Relaxed structures from a DFT study of Si on P's site at the intrinsic stacking fault on (111) in InP (F-43m)

They can include metastable forms, forms that only their symmetry keeps from distorting, and reference structures, such as a clean host or a free molecule. Many lattices were held, and may come from another functional. Learned potentials proposed many of the starting structures, and made any amorphous part.

A periodic cell with the fault and a point defect at one site (96 In, 95 P and 1 Si atoms, charge -1), relaxed in r2SCAN:
192
Lattice="12.6145 -7.283 0 0 14.566 0 0 0 27.4822" pbc="T T T"
P 6.302 -3.638 2.562
P 10.512 -3.642 2.563
P 0.001 0 2.563
P 4.206 0.001 2.562
P 8.41 0 2.57
P 2.104 3.641 2.562
P 6.314 3.645 2.562
P 10.513 3.64 2.562
P 0.001 7.275 2.562
P 4.205 7.282 2.57
P 8.41 7.284 2.562
P 2.102 10.923 2.562
In 8.404 -4.852 3.419
In 2.104 -1.215 3.425
In 6.306 -1.213 3.431
In 10.512 -1.217 3.431
In 0.001 2.428 3.425
In 4.212 2.431 3.419
In 8.413 2.428 3.431
In 2.103 6.066 3.431
In 6.31 6.07 3.431
In 10.512 6.068 3.424
In 0.001 9.703 3.418
In 4.203 9.711 3.431
P 8.399 -4.85 5.986
P 2.101 -1.214 5.992
P 6.303 -1.212 6.003
P 10.511 -1.218 6.003
P -0.001 2.426 5.992
P 4.214 2.433 5.986
P 8.412 2.429 6.003
P 2.101 6.065 6.003
P 6.31 6.071 6.003
P 10.512 6.069 5.992
P -0.001 9.699 5.985
P 4.201 9.712 6.003
In 10.501 -6.064 6.848
In 2.112 1.219 6.848
In -0.001 12.126 6.848
In 4.199 -2.425 6.87
In 8.405 -2.429 6.865
In 6.308 1.217 6.865
In 10.514 1.211 6.865
In -0.001 4.848 6.87
In 4.208 4.854 6.865
In 8.415 4.858 6.87
In 2.099 8.493 6.865
In 6.305 8.5 6.865
P 10.51 -6.069 9.402
P 4.195 -2.423 9.441
P 8.407 -2.43 9.435
P 12.613 -2.438 9.441
P 2.101 1.214 9.402
P 6.304 1.216 9.435
P 10.513 1.213 9.434
P 4.204 4.853 9.435
P 8.417 4.86 9.44
P 12.613 4.855 9.401
P 2.098 8.496 9.435
P 6.307 8.499 9.435
In 12.613 -7.283 10.318
In 10.506 -3.658 10.305
In 6.299 -3.638 10.3
In 4.192 0.012 10.305
In 8.408 0 10.294
In 12.613 -0.008 10.3
In 2.105 3.625 10.305
In 6.313 3.645 10.3
In 10.527 3.646 10.305
In 4.203 7.283 10.294
In 8.42 7.294 10.305
In 2.085 10.929 10.305
P 6.296 -3.636 12.88
P 10.487 -3.633 12.883
Si -0.001 0 12.872
P 4.224 0.016 12.883
P 8.409 -0.001 12.872
P 6.315 3.646 12.88
P 10.515 3.616 12.883
P 2.125 3.651 12.883
P -0.001 7.272 12.88
P 4.204 7.282 12.872
P 8.388 7.299 12.883
P 2.097 10.899 12.883
In 8.4 -2.421 13.731
In 12.613 -2.448 13.719
In 2.078 1.2 13.728
In 6.318 1.217 13.73
In 10.508 1.202 13.731
In 4.212 4.862 13.731
In 8.426 4.865 13.719
In 12.613 4.881 13.727
In 2.104 8.485 13.73
In 6.295 8.5 13.731
In 10.533 8.483 13.727
In 4.186 12.148 13.719
P 10.497 -6.061 16.329
P 4.199 -2.424 16.311
P 8.407 -2.426 16.318
P 2.118 1.223 16.329
P 6.311 1.215 16.318
P 10.513 1.21 16.318
P 0 4.848 16.312
P 4.208 4.857 16.318
P 8.416 4.859 16.311
P 2.103 8.493 16.318
P 6.305 8.498 16.318
P 0 12.121 16.328
In 0.001 0 17.142
In 6.301 -3.637 17.162
In 10.51 -3.644 17.173
In 4.205 0.003 17.173
In 8.41 0 17.169
In 2.106 3.639 17.173
In 6.315 3.645 17.163
In 10.516 3.64 17.173
In 0.001 7.275 17.163
In 4.205 7.283 17.169
In 8.411 7.286 17.173
In 2.1 10.923 17.173
P 6.309 -3.642 19.745
P 0.002 0 19.734
P 8.411 0 19.75
P 6.308 3.641 19.745
P 0.002 7.283 19.745
P 10.514 -3.637 19.754
P 4.211 -0.003 19.754
P 2.103 3.646 19.754
P 10.509 3.639 19.754
P 4.206 7.283 19.75
P 8.407 7.28 19.754
P 2.109 10.922 19.753
In 8.412 -4.856 20.6
In 2.1 -1.212 20.598
In 6.311 -1.216 20.606
In 10.515 -1.211 20.606
In 0.002 2.423 20.598
In 4.206 2.427 20.6
In 8.408 2.427 20.606
In 2.103 6.072 20.606
In 6.307 6.066 20.606
In 10.518 6.071 20.598
In 0.002 9.711 20.6
In 4.21 9.71 20.606
P 8.411 -4.855 23.18
P 2.104 -1.214 23.178
P 6.311 -1.215 23.184
P 10.514 -1.213 23.184
P 0.002 2.426 23.178
P 4.208 2.428 23.181
P 8.411 2.427 23.184
P 2.105 6.07 23.184
P 6.308 6.068 23.184
P 10.515 6.069 23.178
P 0.002 9.709 23.18
P 4.208 9.71 23.184
In 10.514 -6.069 24.036
In 4.205 -2.427 24.035
In 8.413 -2.428 24.04
In 2.105 1.214 24.036
In 6.309 1.213 24.04
In 10.514 1.215 24.04
In 0.002 4.853 24.036
In 4.206 4.855 24.04
In 8.414 4.856 24.035
In 2.105 8.498 24.04
In 6.31 8.496 24.04
In 0.002 12.138 24.036
P 10.514 -6.07 26.612
P 4.205 -2.427 26.611
P 8.411 -2.428 26.616
P 2.104 1.214 26.612
P 6.31 1.214 26.616
P 10.514 1.212 26.616
P 0.002 4.852 26.611
P 4.207 4.855 26.616
P 8.413 4.856 26.611
P 2.104 8.496 26.616
P 6.308 8.497 26.616
P 0.002 12.138 26.612
In 6.306 -3.64 27.472
In 10.514 -3.642 27.472
In 0.002 0 27.472
In 4.207 0 27.472
In 8.412 0 27.478
In 2.105 3.641 27.472
In 6.312 3.643 27.472
In 10.514 3.641 27.472
In 0.002 7.279 27.472
In 4.207 7.283 27.478
In 8.411 7.283 27.472
In 2.104 10.924 27.472

A periodic cell with the fault and a point defect at one site (96 In, 95 P and 1 Si atoms, charge -1), relaxed in r2SCAN:
192
Lattice="12.6145 -7.283 0 0 14.566 0 0 0 27.4822" pbc="T T T"
P 6.306 -3.641 2.563
P 10.512 -3.642 2.568
P 0 0 2.565
P 4.205 0 2.565
P 8.409 0.001 2.563
P 2.103 3.642 2.565
P 6.307 3.641 2.568
P 10.513 3.641 2.563
P 0 7.282 2.563
P 4.206 7.282 2.563
P 8.41 7.284 2.563
P 2.103 10.925 2.568
In 8.408 -4.855 3.423
In 2.103 -1.213 3.425
In 6.308 -1.214 3.424
In 10.511 -1.213 3.424
In 0.001 2.427 3.425
In 4.204 2.427 3.425
In 8.412 2.428 3.423
In 2.103 6.07 3.424
In 6.309 6.07 3.423
In 10.512 6.069 3.424
In 0 9.709 3.423
In 4.205 9.709 3.424
P 8.406 -4.853 5.996
P 2.102 -1.214 5.997
P 6.307 -1.214 5.998
P 10.509 -1.212 5.996
P 0 2.427 5.997
P 4.204 2.427 5.997
P 8.413 2.429 5.996
P 2.102 6.069 5.998
P 6.31 6.071 5.996
P 10.512 6.069 5.998
P 0 9.706 5.996
P 4.204 9.707 5.996
In 10.509 -6.067 6.856
In 8.409 -2.427 6.864
In 12.611 -2.427 6.856
In 2.102 1.214 6.864
In 6.31 1.217 6.856
In 10.512 1.213 6.864
In 4.209 4.856 6.856
In 8.41 4.856 6.863
In 2.102 8.496 6.864
In 6.307 8.497 6.864
In 0.001 12.134 6.856
In 4.204 12.134 6.856
P 10.506 -6.066 9.423
P 8.411 -2.429 9.435
P 12.609 -2.425 9.424
P 2.102 1.214 9.429
P 6.312 1.217 9.423
P 10.512 1.213 9.434
P 4.21 4.858 9.423
P 8.408 4.854 9.434
P 2.102 8.498 9.435
P 6.307 8.497 9.434
P 0 12.131 9.423
P 4.205 12.132 9.423
In 6.307 -3.641 10.302
In 10.515 -3.643 10.306
In 4.213 -0.005 10.286
In 8.409 0 10.301
In 6.305 3.64 10.305
In 10.512 3.642 10.302
In 2.102 3.651 10.286
In 0.001 7.282 10.302
In 4.204 7.282 10.301
In 8.41 7.283 10.302
In 12.606 7.278 10.285
In 2.103 10.927 10.306
P 0 0 12.845
P 4.205 0 12.845
P 2.102 3.641 12.845
P 6.307 -3.64 12.878
P 10.52 -3.647 12.882
P 8.409 -0.001 12.877
P 6.299 3.637 12.882
P 10.512 3.642 12.877
P 0.001 7.282 12.878
P 4.204 7.283 12.877
P 8.41 7.282 12.877
P 2.102 10.934 12.882
In 4.208 -2.412 13.747
In 8.415 -2.431 13.739
In 6.295 1.202 13.746
In 10.512 1.214 13.738
In 0.016 4.85 13.747
In 4.188 4.851 13.746
In 8.403 4.852 13.738
In 12.61 4.871 13.746
In 2.102 8.503 13.739
In 6.307 8.497 13.738
In 10.524 8.485 13.746
In 2.102 1.213 13.764
P 4.229 -2.436 16.325
P 8.42 -2.433 16.318
Si 2.103 1.214 16.32
P 6.327 1.198 16.324
P 10.513 1.214 16.316
P 8.4 4.85 16.318
P 12.591 4.847 16.324
P 0.005 4.88 16.325
P 4.201 4.881 16.324
P 2.103 8.508 16.318
P 6.308 8.497 16.316
P 10.493 8.481 16.324
In 10.53 -3.651 17.154
In 6.317 -3.647 17.167
In 0.023 0.013 17.168
In 4.183 0.014 17.167
In 8.42 -0.005 17.167
In 2.103 3.616 17.167
In 6.29 3.632 17.154
In 10.503 3.636 17.167
In 0 7.295 17.168
In 4.206 7.295 17.167
In 8.4 7.278 17.167
In 2.103 10.944 17.154
P 6.316 -3.642 19.749
P 10.52 -3.646 19.739
P 8.414 -0.006 19.749
P 6.3 3.637 19.74
P 10.504 3.641 19.749
P 0.003 7.29 19.749
P 4.202 7.29 19.749
P 8.405 7.277 19.749
P 2.103 10.933 19.739
P 4.226 -0.012 19.762
P 2.103 3.666 19.762
P 12.593 7.271 19.762
In 8.418 -4.859 20.595
In 2.103 -1.2 20.593
In 6.314 -1.218 20.617
In 10.519 -1.218 20.595
In 0.012 2.421 20.593
In 4.193 2.421 20.593
In 8.402 2.424 20.595
In 2.103 6.077 20.617
In 6.301 6.064 20.595
In 10.506 6.065 20.617
In 0.001 9.719 20.595
In 4.205 9.719 20.595
P 8.413 -4.857 23.178
P 2.103 -1.214 23.179
P 6.316 -1.219 23.196
P 10.516 -1.215 23.178
P 0 2.428 23.179
P 4.205 2.428 23.179
P 8.407 2.426 23.178
P 2.103 6.079 23.196
P 6.304 6.067 23.178
P 10.504 6.064 23.196
P 0 9.714 23.178
P 4.206 9.714 23.178
In 10.515 -6.069 24.036
In 4.204 -2.425 24.036
In 8.418 -2.432 24.04
In 2.103 1.214 24.033
In 6.305 1.213 24.036
In 10.512 1.214 24.029
In 0.002 4.853 24.036
In 4.203 4.854 24.036
In 8.402 4.851 24.04
In 2.103 8.506 24.04
In 6.308 8.497 24.029
In 0.001 12.141 24.036
P 10.513 -6.069 26.615
P 4.205 -2.428 26.615
P 8.414 -2.429 26.618
P 2.103 1.214 26.614
P 6.307 1.214 26.615
P 10.513 1.214 26.609
P 0 4.855 26.615
P 4.205 4.855 26.615
P 8.407 4.854 26.618
P 2.103 8.501 26.618
P 6.308 8.497 26.609
P 0.001 12.138 26.615
In 6.308 -3.642 27.469
In 10.515 -3.643 27.475
In 0.001 0 27.471
In 4.205 0 27.471
In 8.411 0.001 27.469
In 2.103 3.641 27.471
In 6.306 3.64 27.475
In 10.513 3.641 27.469
In 0 7.283 27.469
In 4.206 7.283 27.469
In 8.41 7.283 27.469
In 2.103 10.927 27.475

A periodic cell with the fault and a point defect at one site (96 In, 95 P and 1 Si atoms, charge -1), relaxed in r2SCAN:
192
Lattice="12.6145 -7.283 0 0 14.566 0 0 0 27.4822" pbc="T T T"
In 6.305 -3.641 -0.002
In 8.408 0.001 -0.003
In 0 7.281 -0.002
In 4.205 7.281 -0.003
In 8.412 7.284 -0.003
P 6.304 -3.64 2.569
P 10.503 -3.636 2.552
P 0.001 0.001 2.561
P 4.204 0.001 2.561
P 8.407 0.002 2.569
P 2.102 3.641 2.561
P 6.316 3.647 2.552
P 10.515 3.643 2.569
P 0 7.28 2.569
P 4.205 7.279 2.569
P 8.413 7.285 2.569
P 2.102 10.914 2.552
In 8.409 -4.852 3.431
In 12.604 -4.849 3.418
In 6.303 -1.211 3.436
In 10.509 -1.214 3.431
In 4.216 2.434 3.418
In 8.411 2.431 3.431
In 2.102 6.064 3.436
In 6.31 6.068 3.431
In 10.517 6.072 3.436
In 0.002 9.709 3.431
In 4.203 9.708 3.431
In 2.103 13.34 3.418
P 8.411 -4.854 6.001
P 12.613 -4.854 5.974
P 6.302 -1.21 6.007
P 10.512 -1.216 6.001
P 4.206 2.429 5.974
P 8.408 2.429 6.001
P 2.103 6.063 6.007
P 6.308 6.067 6.001
P 10.518 6.072 6.006
P 0.002 9.712 6.001
P 4.203 9.712 6.001
P 2.103 13.35 5.974
In 10.523 -6.061 6.869
In 8.406 -2.425 6.863
In 12.613 -2.441 6.869
In 2.102 1.214 6.882
In 6.297 1.223 6.869
In 10.512 1.214 6.857
In 4.207 4.842 6.869
In 8.414 4.858 6.863
In 2.103 8.492 6.863
In 6.307 8.497 6.856
In 0.013 12.144 6.869
In 4.193 12.144 6.869
P 4.226 -2.439 9.441
P 8.418 -2.432 9.437
Si 2.102 1.214 9.43
P 6.328 1.202 9.441
P 10.513 1.214 9.429
P 12.595 4.844 9.441
P 0.001 4.879 9.441
P 4.204 4.879 9.441
P 8.403 4.851 9.437
P 2.103 8.506 9.437
P 6.308 8.497 9.429
P 10.492 8.485 9.441
In 10.527 -3.649 10.283
In 0.022 0.012 10.28
In 4.184 0.013 10.281
In 8.421 -0.002 10.289
In 12.612 0.011 10.289
In 2.103 3.617 10.281
In 6.293 3.633 10.282
In 10.505 3.634 10.288
In 4.209 7.293 10.289
In 8.4 7.281 10.288
In 2.103 10.942 10.283
In 6.316 10.917 10.288
P 6.31 -3.643 12.876
P 10.517 -3.644 12.874
P 4.221 -0.009 12.884
P 8.413 -0.001 12.876
P 6.303 3.639 12.873
P 10.51 3.64 12.876
P 2.102 3.66 12.884
P 0 7.286 12.876
P 4.206 7.286 12.876
P 8.407 7.282 12.876
P 12.599 7.274 12.883
P 2.103 10.93 12.874
In 4.208 -2.426 13.736
In 8.415 -2.43 13.727
In 2.103 1.214 13.7
In 6.306 1.21 13.736
In 10.512 1.214 13.732
In 0.003 4.857 13.736
In 4.201 4.856 13.736
In 8.404 4.852 13.726
In 12.612 4.858 13.736
In 2.103 8.503 13.727
In 6.308 8.497 13.732
In 10.513 8.493 13.736
P 10.509 -6.066 16.323
P 8.409 -2.427 16.315
P 12.611 -2.426 16.323
P 2.103 1.214 16.299
P 6.311 1.217 16.323
P 10.512 1.214 16.318
P 4.209 4.857 16.323
P 8.411 4.856 16.315
P 2.103 8.496 16.315
P 6.307 8.497 16.318
P 0.001 12.135 16.322
P 4.205 12.135 16.323
In 6.308 -3.642 17.171
In 10.51 -3.64 17.174
In 0.005 0.003 17.161
In 4.201 0.003 17.161
In 8.411 0 17.171
In 2.103 3.637 17.161
In 6.31 3.643 17.175
In 10.512 3.642 17.171
In 0 7.284 17.171
In 4.205 7.284 17.171
In 8.41 7.283 17.171
In 2.103 10.922 17.174
P 6.308 -3.642 19.75
P 0.001 0.001 19.741
P 4.204 0.001 19.742
P 8.411 0 19.749
P 2.102 3.64 19.742
P 10.511 3.641 19.749
P 0 7.284 19.75
P 4.205 7.284 19.749
P 8.409 7.283 19.749
P 10.511 -3.641 19.752
P 6.308 3.642 19.753
P 2.102 10.924 19.752
In 8.409 -4.856 20.607
In 2.102 -1.212 20.602
In 6.305 -1.212 20.601
In 10.513 -1.213 20.607
In 0.002 2.427 20.602
In 4.203 2.427 20.602
In 8.41 2.427 20.607
In 2.103 6.067 20.601
In 6.307 6.07 20.607
In 10.514 6.071 20.601
In -0.001 9.711 20.607
In 4.206 9.711 20.607
P 8.408 -4.855 23.183
P 2.102 -1.213 23.179
P 6.305 -1.213 23.177
P 10.511 -1.213 23.183
P 0 2.427 23.179
P 4.205 2.428 23.179
P 8.411 2.428 23.183
P 2.102 6.067 23.177
P 6.308 6.07 23.183
P 10.514 6.071 23.176
P -0.001 9.71 23.183
P 4.205 9.71 23.183
In 10.512 -6.069 24.039
In 4.204 -2.427 24.039
In 8.407 -2.426 24.038
In 2.103 1.214 24.04
In 6.307 1.214 24.039
In 10.512 1.214 24.045
In 0 4.855 24.039
In 4.204 4.855 24.039
In 8.413 4.858 24.038
In 2.103 8.493 24.038
In 6.307 8.496 24.045
In 0 12.138 24.039
P 10.512 -6.068 26.611
P 4.204 -2.428 26.612
P 8.403 -2.424 26.61
P 2.103 1.214 26.613
P 6.307 1.214 26.611
P 10.512 1.214 26.619
P -0.001 4.855 26.612
P 4.205 4.855 26.611
P 8.416 4.859 26.61
P 2.102 8.49 26.61
P 6.307 8.497 26.619
P 0.001 12.138 26.611
In 10.506 -3.638 27.467
In -0.001 0 27.475
In 4.206 0 27.475
In 2.102 3.643 27.475
In 6.313 3.645 27.467
In 10.514 3.643 27.479
In 2.102 10.918 27.467

A periodic cell with the fault and a point defect at one site (96 In, 95 P and 1 Si atoms, charge -1), relaxed in r2SCAN:
192
Lattice="12.6145 -7.283 0 0 14.566 0 0 0 27.4822" pbc="T T T"
In 10.511 -3.654 0.002
In 0 0.001 0.018
In 4.194 0.009 0.002
In 2.104 3.629 0.002
In 10.525 3.647 0.002
In 8.421 7.292 0.002
In 2.09 10.931 0.002
P 6.315 -3.645 2.568
P 10.514 -3.618 2.575
Si 0 0.001 2.567
P 4.224 -0.012 2.575
P 8.41 0.001 2.564
P 6.299 3.638 2.568
P 10.491 3.632 2.575
P 2.101 3.666 2.575
P 0 7.293 2.568
P 4.205 7.284 2.564
P 8.39 7.271 2.575
P 2.123 10.915 2.575
In 8.424 -4.863 3.41
In 2.081 -1.2 3.413
In 6.317 -1.217 3.418
In 10.511 -1.202 3.417
In 0 2.404 3.413
In 4.191 2.42 3.41
In 8.401 2.422 3.418
In 2.104 6.081 3.417
In 6.297 6.067 3.418
In 10.534 6.083 3.413
In 0 9.728 3.41
In 4.213 9.705 3.417
P 8.416 -4.858 5.995
P 2.123 -1.225 6.01
P 6.312 -1.219 6
P 10.515 -1.206 6
P 4.198 2.425 5.995
P 8.402 2.428 6
P 0 2.453 6.01
P 2.099 6.077 6
P 6.303 6.064 6
P 10.491 6.058 6.01
P 0 9.72 5.995
P 4.212 9.711 6
In 10.525 -6.075 6.843
In 8.416 -2.43 6.848
In 2.09 1.208 6.843
In 6.301 1.211 6.848
In 10.512 1.222 6.848
In 4.198 4.853 6.847
In 2.103 8.505 6.848
In 6.314 8.494 6.848
In 0 12.154 6.843
In 4.211 -2.43 6.867
In 0 4.863 6.867
In 8.404 4.853 6.867
P 10.512 -6.068 9.429
P 4.213 -2.431 9.445
P 8.413 -2.428 9.43
P 2.102 1.215 9.429
P 6.305 1.213 9.43
P 10.511 1.218 9.43
P 0 4.866 9.445
P 4.202 4.855 9.429
P 8.401 4.852 9.445
P 2.103 8.501 9.43
P 6.31 8.496 9.43
P 0 12.139 9.429
In 6.315 -3.645 10.295
In 10.514 -3.642 10.29
In 0 0.001 10.288
In 4.202 0.001 10.29
In 8.41 0.001 10.286
In 2.101 3.641 10.29
In 6.3 3.638 10.295
In 10.513 3.645 10.29
In 0 7.293 10.295
In 4.205 7.284 10.286
In 8.412 7.284 10.29
In 2.102 10.928 10.29
P 6.31 -3.642 12.879
P 10.511 -3.641 12.875
P 0 0.001 12.874
P 4.204 0.002 12.875
P 8.41 0.001 12.872
P 2.103 3.642 12.875
P 6.304 3.641 12.879
P 10.513 3.642 12.875
P 0 7.287 12.879
P 4.205 7.284 12.872
P 8.41 7.285 12.875
P 2.102 10.925 12.875
In 10.512 -6.069 13.734
In 4.205 -2.427 13.73
In 8.411 -2.426 13.736
In 2.101 1.214 13.734
In 6.307 1.213 13.736
In 10.51 1.216 13.736
In 0 4.856 13.731
In 4.203 4.857 13.736
In 8.409 4.856 13.73
In 2.104 8.499 13.736
In 6.307 8.496 13.736
In 0 12.14 13.734
P 10.512 -6.068 16.316
P 4.203 -2.426 16.312
P 8.409 -2.426 16.317
P 2.102 1.215 16.316
P 6.308 1.215 16.317
P 10.511 1.214 16.317
P 0 4.855 16.312
P 4.205 4.857 16.317
P 8.411 4.857 16.312
P 2.103 8.497 16.317
P 6.306 8.498 16.317
P 0 12.139 16.316
In 6.305 -3.639 17.171
In 10.513 -3.64 17.173
In 0 0.001 17.175
In 4.205 0.001 17.173
In 8.41 0.001 17.178
In 2.102 3.643 17.173
In 6.31 3.644 17.171
In 10.512 3.642 17.173
In 0 7.281 17.171
In 4.205 7.284 17.178
In 8.41 7.284 17.173
In 2.103 10.925 17.173
P 6.302 -3.638 19.743
P 10.511 -3.641 19.745
P 0 0.001 19.747
P 4.205 0.001 19.745
P 2.103 3.642 19.745
P 6.313 3.645 19.743
P 10.512 3.642 19.745
P 0 7.277 19.743
P 8.409 7.284 19.745
P 2.102 10.924 19.745
P 8.41 0.001 19.751
P 4.205 7.284 19.751
In 8.405 -4.851 20.601
In 2.103 -1.214 20.609
In 6.306 -1.212 20.612
In 10.512 -1.215 20.612
In 0 2.429 20.609
In 4.21 2.432 20.601
In 8.411 2.429 20.612
In 2.103 6.068 20.612
In 6.309 6.071 20.612
In 10.511 6.069 20.609
In 0 9.705 20.601
In 4.204 9.712 20.612
P 8.401 -4.85 23.168
P 2.102 -1.213 23.177
P 6.305 -1.212 23.184
P 10.513 -1.216 23.184
P 0 2.427 23.177
P 4.214 2.433 23.168
P 8.412 2.43 23.184
P 2.102 6.067 23.184
P 6.31 6.07 23.184
P 10.513 6.07 23.177
P 0 9.7 23.168
P 4.203 9.713 23.184
In 10.502 -6.063 24.034
In 8.408 -2.428 24.046
In 2.113 1.22 24.034
In 6.308 1.216 24.046
In 10.514 1.212 24.046
In 4.207 4.855 24.046
In 2.101 8.495 24.046
In 6.307 8.499 24.046
In 0 12.126 24.034
In 4.201 -2.425 24.051
In 0 4.85 24.051
In 8.415 4.858 24.051
P 10.511 -6.068 26.59
P 4.199 -2.424 26.621
P 8.41 -2.429 26.616
P 2.104 1.215 26.59
P 6.305 1.215 26.616
P 10.513 1.216 26.616
P 0 4.849 26.621
P 4.204 4.854 26.616
P 8.415 4.859 26.621
P 2.101 8.499 26.616
P 6.309 8.498 26.616
P 0 12.137 26.59
In 6.303 -3.638 27.476
In 8.41 0.001 27.473
In 6.311 3.645 27.476
In 0 7.279 27.476
In 4.205 7.284 27.473

A periodic cell with the fault and a point defect at one site (96 In, 95 P and 1 Si atoms, charge -1), relaxed in r2SCAN:
192
Lattice="12.6145 -7.283 0 0 14.566 0 0 0 27.4822" pbc="T T T"
P 6.315 -3.642 2.567
P 10.519 -3.645 2.561
P 4.226 -0.011 2.576
P 8.414 -0.005 2.567
P 6.301 3.638 2.56
P 10.505 3.641 2.567
P 2.103 3.666 2.576
P 0.003 7.29 2.567
P 4.203 7.29 2.567
P 8.406 7.278 2.567
P 12.594 7.272 2.576
P 2.103 10.933 2.561
In 8.417 -4.858 3.414
In 2.103 -1.199 3.41
In 6.313 -1.216 3.433
In 10.519 -1.217 3.414
In 0.013 2.421 3.409
In 4.193 2.421 3.41
In 8.403 2.425 3.414
In 2.103 6.076 3.433
In 6.302 6.066 3.414
In 10.507 6.067 3.433
In 0.001 9.718 3.414
In 4.205 9.718 3.414
P 8.413 -4.857 5.997
P 2.102 -1.213 5.996
P 6.315 -1.218 6.012
P 10.515 -1.215 5.997
P 0 2.428 5.996
P 4.205 2.428 5.996
P 8.407 2.426 5.997
P 2.102 6.079 6.012
P 6.304 6.068 5.997
P 10.504 6.065 6.012
P 0 9.715 5.997
P 4.205 9.715 5.997
In 10.512 1.215 6.848
In 6.308 8.497 6.848
In 10.515 -6.07 6.853
In 4.204 -2.424 6.853
In 8.417 -2.431 6.858
In 2.103 1.214 6.851
In 6.305 1.214 6.853
In 0.002 4.854 6.853
In 4.203 4.854 6.853
In 8.402 4.852 6.859
In 2.103 8.506 6.858
In 0.001 12.142 6.854
P 10.512 -6.069 9.432
P 4.205 -2.427 9.432
P 8.413 -2.429 9.435
P 2.103 1.214 9.431
P 6.307 1.215 9.432
P 10.512 1.214 9.427
P 0 4.856 9.432
P 4.205 4.856 9.432
P 8.407 4.854 9.436
P 2.103 8.501 9.436
P 6.307 8.497 9.427
P 0 12.139 9.432
In 6.308 -3.642 10.291
In 10.514 -3.642 10.296
In 0.001 0.001 10.293
In 4.205 0.001 10.292
In 8.411 0.001 10.291
In 2.103 3.642 10.292
In 6.305 3.641 10.297
In 10.512 3.641 10.291
In -0.001 7.284 10.291
In 4.206 7.284 10.291
In 8.409 7.284 10.291
In 2.102 10.927 10.296
P 10.512 -3.641 12.877
P 0 0 12.874
P 4.205 0 12.874
P 8.41 0.001 12.872
P 12.613 0.001 12.872
P 2.102 3.642 12.874
P 6.307 3.642 12.878
P 10.513 3.64 12.872
P 4.206 7.284 12.872
P 8.409 7.285 12.872
P 2.102 10.925 12.877
P 6.307 10.923 12.872
In 10.511 -6.07 13.736
In 4.206 -2.428 13.736
In 8.407 -2.426 13.734
In 2.102 1.214 13.738
In 6.308 1.213 13.736
In 10.512 1.214 13.739
In 0 4.857 13.736
In 4.204 4.857 13.736
In 8.412 4.857 13.734
In 2.102 8.494 13.734
In 6.307 8.497 13.739
In -0.001 12.138 13.736
P 10.511 -6.068 16.314
P 4.205 -2.428 16.314
P 8.404 -2.424 16.311
P 2.103 1.214 16.316
P 6.308 1.215 16.314
P 10.512 1.214 16.318
P -0.001 4.856 16.314
P 4.206 4.856 16.314
P 8.415 4.859 16.312
P 2.102 8.491 16.311
P 6.307 8.497 16.318
P 0 12.138 16.314
In 6.306 -3.64 17.18
In 10.507 -3.638 17.167
In -0.001 0 17.176
In 4.206 0 17.176
In 8.409 0.001 17.179
In 2.103 3.643 17.176
In 6.313 3.645 17.168
In 10.514 3.642 17.179
In 0 7.282 17.18
In 4.205 7.282 17.179
In 8.411 7.284 17.179
In 2.103 10.918 17.167
P 10.503 -3.636 19.734
P 0.001 0.001 19.743
P 4.204 0.001 19.744
P 2.103 3.641 19.744
P 6.316 3.647 19.735
P 2.103 10.914 19.734
P 6.305 -3.639 19.751
P 8.407 0.002 19.75
P 10.515 3.643 19.75
P 0 7.28 19.751
P 4.205 7.28 19.75
P 8.412 7.285 19.75
In 8.409 -4.852 20.613
In 12.604 -4.849 20.6
In 6.303 -1.211 20.617
In 10.51 -1.214 20.613
In 4.216 2.434 20.601
In 8.411 2.431 20.613
In 2.103 6.064 20.617
In 6.31 6.069 20.613
In 10.517 6.072 20.616
In 0.002 9.709 20.613
In 4.203 9.709 20.613
In 2.103 13.34 20.6
P 8.411 -4.854 23.183
P 2.103 -1.215 23.156
P 6.302 -1.21 23.188
P 10.513 -1.215 23.183
P -0.001 2.429 23.156
P 4.207 2.429 23.156
P 8.408 2.429 23.183
P 2.103 6.063 23.187
P 6.307 6.068 23.183
P 10.518 6.073 23.187
P 0.001 9.712 23.183
P 4.204 9.712 23.183
In 8.406 -2.425 24.043
In 10.512 1.214 24.04
In 8.415 4.858 24.043
In 2.103 8.493 24.043
In 6.307 8.497 24.04
In 10.523 -6.06 24.051
In 4.193 -2.422 24.051
In 2.103 1.214 24.066
In 6.297 1.222 24.051
In -0.001 4.842 24.051
In 4.207 4.843 24.051
In 0.013 12.143 24.05
P 4.226 -2.437 26.624
P 8.418 -2.432 26.617
Si 2.102 1.214 26.615
P 6.327 1.201 26.623
P 10.512 1.214 26.613
P 12.594 4.845 26.623
P 0.002 4.879 26.624
P 4.204 4.879 26.623
P 8.402 4.851 26.617
P 2.103 8.506 26.617
P 6.307 8.497 26.613
P 10.493 8.484 26.623
In 6.316 -3.647 27.466
In 10.527 -3.65 27.459
In 0.022 0.013 27.461
In 4.183 0.014 27.462
In 8.42 -0.003 27.467
In 2.103 3.617 27.462
In 6.293 3.634 27.458
In 10.504 3.635 27.467
In -0.001 7.294 27.467
In 4.207 7.294 27.467
In 8.4 7.28 27.467
In 2.103 10.942 27.459
